Relaxed structures: R3m InSe(0001) on R3m MoS2(0001)

4 cells of InSe(0001) on 7 of MoS2(0001), with [11-20] along [41-50]; the film is strained by +4.5% and +4.5% in the plane and −3.3% along its normal. The learned potential PET-MAD placed the film on the substrate, for up to three pairs of terminations. DFT then relaxed up to 6 Å on each side of the interface, with the rest of the substrate held and the rest of the film rigid, and the same atoms of each slab alone.

The interface (24 In, 28 Mo, 56 S and 24 Se atoms), relaxed in r2SCAN+rVV10:
132
Lattice="-1.5888 8.2555 0 -6.3551 -5.5037 0 0 0 60.48" pbc="T T F"
S -6.357 -1.825 7.064
S -3.18 -1.825 7.064
S -4.768 0.927 7.064
S -1.591 0.926 7.064
S -6.357 3.678 7.064
S -3.18 3.678 7.064
S -1.591 6.43 7.064
Mo -4.769 -2.743 8.618
Mo -6.358 0.008 8.618
Mo -3.18 0.008 8.618
Mo -0.003 0.009 8.618
Mo -4.769 2.76 8.618
Mo -1.591 2.76 8.618
Mo -3.18 5.512 8.618
S -6.357 -1.824 10.172
S -3.18 -1.824 10.172
S -4.768 0.928 10.172
S -1.591 0.928 10.172
S -6.357 3.679 10.172
S -3.179 3.679 10.172
S -1.591 6.431 10.172
S -4.766 -2.752 13.207
S -6.355 0 13.207
S -3.178 0 13.207
S 0 0 13.207
S -4.766 2.752 13.207
S -1.589 2.752 13.207
S -3.178 5.504 13.207
Mo -6.355 -3.669 14.761
Mo -4.766 -0.917 14.761
Mo -1.589 -0.917 14.761
Mo -6.355 1.835 14.761
Mo -3.178 1.835 14.761
Mo -4.766 4.586 14.761
Mo -1.589 4.586 14.761
S -4.766 -2.752 16.316
S -6.355 0 16.316
S -3.178 0 16.316
S 0 0 16.316
S -4.766 2.752 16.316
S -1.589 2.752 16.316
S -3.178 5.504 16.316
S -6.355 -3.669 19.41
S -4.766 -0.917 19.41
S -1.589 -0.917 19.41
S -6.355 1.835 19.41
S -3.178 1.835 19.41
S -4.766 4.586 19.41
S -1.589 4.586 19.41
Mo -6.355 -1.835 20.964
Mo -3.178 -1.835 20.964
Mo -4.766 0.917 20.964
Mo -1.589 0.917 20.964
Mo -6.355 3.669 20.964
Mo -3.178 3.669 20.964
Mo -1.589 6.421 20.964
S -6.355 -3.669 22.519
S -4.766 -0.917 22.519
S -1.589 -0.917 22.519
S -6.355 1.835 22.519
S -3.178 1.835 22.519
S -4.766 4.586 22.519
S -1.589 4.586 22.519
S -6.356 -1.845 25.549
S -3.172 -1.844 25.545
S -4.762 0.9 25.55
S -6.351 3.652 25.541
S -3.168 3.659 25.546
S -1.585 0.904 25.552
S -1.581 6.408 25.551
Mo -4.765 -2.769 27.093
Mo -6.351 -0.015 27.112
Mo -3.175 -0.013 27.106
Mo -7.939 2.736 27.104
Mo -4.757 2.737 27.095
Mo -1.585 2.738 27.107
Mo -3.174 5.494 27.1
S -3.187 -1.852 28.649
S -6.338 3.653 28.642
S -6.349 -1.856 28.663
S -4.759 0.91 28.666
S -1.582 0.903 28.668
S -3.175 3.67 28.653
S -1.586 6.411 28.667
Se -5.446 -4.335 32.003
Se -2.228 -1.596 31.987
Se -6.219 -0.215 31.959
Se -3.047 2.513 31.982
In -4.626 -2.039 33.133
In -5.436 2.072 33.133
In -2.239 4.812 33.131
In -1.462 0.696 33.16
In -4.634 -2.057 35.934
In -1.459 0.691 35.949
In -5.429 2.066 35.935
In -2.249 4.818 35.934
Se -5.43 -4.352 37.103
Se -2.252 -1.601 37.103
Se -6.224 -0.225 37.103
Se -3.046 2.527 37.103
Se -3.841 0.236 40.125
Se -0.664 2.988 40.125
Se -4.636 4.363 40.125
Se -1.458 7.115 40.125
In -5.43 -4.351 41.292
In -2.252 -1.599 41.292
In -6.224 -0.223 41.292
In -3.047 2.529 41.292
In -5.429 -4.353 44.086
In -2.252 -1.601 44.086
In -6.224 -0.225 44.086
In -3.046 2.527 44.086
Se -3.841 0.234 45.254
Se -0.663 2.986 45.254
Se -4.635 4.362 45.254
Se -1.458 7.114 45.254
Se -4.636 -2.058 48.277
Se -1.458 0.694 48.277
Se -5.43 2.07 48.277
Se -2.252 4.822 48.277
In -3.841 0.236 49.444
In -0.663 2.988 49.444
In -4.635 4.364 49.444
In -1.458 7.115 49.444
In -3.839 0.237 52.247
In -0.662 2.989 52.247
In -4.634 4.364 52.247
In -1.456 7.116 52.247
Se -4.634 -2.057 53.416
Se -1.456 0.695 53.416
Se -5.428 2.071 53.416
Se -2.25 4.823 53.416

The strained slab of R3m InSe(0001) alone (24 In and 24 Se atoms), relaxed in r2SCAN+rVV10:
48
Lattice="-1.5888 8.2555 0 -6.3551 -5.5037 0 0 0 34.56" pbc="T T F"
Se -5.428 -4.348 6.557
Se -2.25 -1.598 6.556
Se -6.222 -0.224 6.558
Se -3.044 2.53 6.556
In -4.632 -2.056 7.727
In -1.456 0.696 7.726
In -5.428 2.071 7.727
In -2.251 4.823 7.728
In -4.634 -2.057 10.528
In -1.458 0.692 10.526
In -5.43 2.067 10.527
In -2.251 4.82 10.528
Se -5.43 -4.352 11.691
Se -2.252 -1.601 11.691
Se -6.224 -0.225 11.691
Se -3.046 2.527 11.691
Se -3.841 0.236 14.713
Se -0.664 2.988 14.713
Se -4.636 4.363 14.713
Se -1.458 7.115 14.713
In -5.43 -4.351 15.88
In -2.252 -1.599 15.88
In -6.224 -0.223 15.88
In -3.047 2.529 15.88
In -5.429 -4.353 18.674
In -2.252 -1.601 18.674
In -6.224 -0.225 18.674
In -3.046 2.527 18.674
Se -3.841 0.234 19.842
Se -0.663 2.986 19.842
Se -4.635 4.362 19.842
Se -1.458 7.114 19.842
Se -4.636 -2.058 22.865
Se -1.458 0.694 22.865
Se -5.43 2.07 22.865
Se -2.252 4.822 22.865
In -3.841 0.236 24.032
In -0.663 2.988 24.032
In -4.635 4.364 24.032
In -1.458 7.115 24.032
In -3.839 0.237 26.835
In -0.662 2.989 26.835
In -4.634 4.364 26.835
In -1.456 7.116 26.835
Se -4.634 -2.057 28.004
Se -1.456 0.695 28.004
Se -5.428 2.071 28.004
Se -2.25 4.823 28.004
